Relaxed crystal structures

Cs2AgCuF6 (Fm-3m), relaxed in HSE06:
{"group": "Fm-3m", "cell": {"a": 8.823}, "sites": [["Cs", "8c", 0.25, 0.25, 0.25], ["Ag", "4b", 0.5, 0.5, 0.5], ["Cu", "4a", 0, 0, 0], ["F", "24e", 0.2168, 0, 0]]}

Cs2HgPdF6 (I4/mmm), relaxed in r2SCAN:
{"group": "I4/mmm", "cell": {"a": 6.318, "c": 9.696}, "sites": [["Cs", "4d", 0, 0.5, 0.25], ["Hg", "2a", 0, 0, 0], ["Pd", "2b", 0, 0, 0.5], ["F", "4e", 0, 0, 0.2106], ["F", "8h", 0.2778, 0.2778, 0]]}
